Relaxed crystal structures

PdPo3Te2 (P-3m1), relaxed in r2SCAN:
{"group": "P-3m1", "cell": {"a": 4.256, "c": 11.658}, "sites": [["Pd", "1a", 0, 0, 0], ["Te", "2d", "1/3", "2/3", 0.1108], ["Po", "2d", "2/3", "1/3", 0.3219], ["Po", "1b", 0, 0, 0.5]]}

PdTe5 (P-3m1), relaxed in PBEsol:
{"group": "P-3m1", "cell": {"a": 4.143, "c": 11.003}, "sites": [["Pd", "1a", 0, 0, 0], ["Te", "2d", "1/3", "2/3", 0.1184], ["Te", "2d", "2/3", "1/3", 0.3265], ["Te", "1b", 0, 0, 0.5]]}

Bi2HgTe3 (P-3m1), relaxed in r2SCAN:
{"group": "P-3m1", "cell": {"a": 4.428, "c": 12.712}, "sites": [["Hg", "1a", 0, 0, 0], ["Te", "2d", "1/3", "2/3", 0.2048], ["Bi", "2d", "2/3", "1/3", 0.3394], ["Te", "1b", 0, 0, 0.5]]}

Bi2CdTe3 (P-3m1), relaxed in r2SCAN:
{"group": "P-3m1", "cell": {"a": 4.523, "c": 11.012}, "sites": [["Cd", "1a", 0, 0, 0], ["Te", "2d", "1/3", "2/3", 0.1632], ["Bi", "2d", "2/3", "1/3", 0.3231], ["Te", "1b", 0, 0, 0.5]]}

PdTe5 (P4/mmm), relaxed in PBEsol:
{"group": "P4/mmm", "cell": {"a": 3.168, "c": 16.622}, "sites": [["Pd", "1c", 0.5, 0.5, 0], ["Te", "2g", 0, 0, 0.1142], ["Te", "2g", 0, 0, 0.3156], ["Te", "1b", 0, 0, 0.5]]}

Bi2Pd2Te5 (P-3m1), relaxed in r2SCAN:
{"group": "P-3m1", "cell": {"a": 4.133, "c": 16.633}, "sites": [["Te", "1a", 0, 0, 0], ["Bi", "2d", "1/3", "2/3", 0.1284], ["Te", "2d", "2/3", "1/3", 0.2586], ["Pd", "2c", 0, 0, 0.3493], ["Te", "2d", "1/3", "2/3", 0.4288]]}

Pd2SnTe6 (P-3m1), relaxed in r2SCAN:
{"group": "P-3m1", "cell": {"a": 4.13, "c": 16.564}, "sites": [["Sn", "1a", 0, 0, 0], ["Te", "2d", "1/3", "2/3", 0.1089], ["Te", "2d", "2/3", "1/3", 0.2629], ["Pd", "2c", 0, 0, 0.3434], ["Te", "2d", "1/3", "2/3", 0.4229]]}

PbPd2Te6 (P-3m1), relaxed in r2SCAN:
{"group": "P-3m1", "cell": {"a": 4.143, "c": 16.629}, "sites": [["Pb", "1a", 0, 0, 0], ["Te", "2d", "1/3", "2/3", 0.1231], ["Te", "2d", "2/3", "1/3", 0.2632], ["Pd", "2c", 0, 0, 0.3446], ["Te", "2d", "1/3", "2/3", 0.4221]]}

Pd2GeTe6 (P-3m1), relaxed in r2SCAN:
{"group": "P-3m1", "cell": {"a": 4.085, "c": 16.159}, "sites": [["Ge", "1a", 0, 0, 0], ["Te", "2d", "1/3", "2/3", 0.1026], ["Te", "2d", "2/3", "1/3", 0.253], ["Pd", "2c", 0, 0, 0.338], ["Te", "2d", "1/3", "2/3", 0.4205]]}
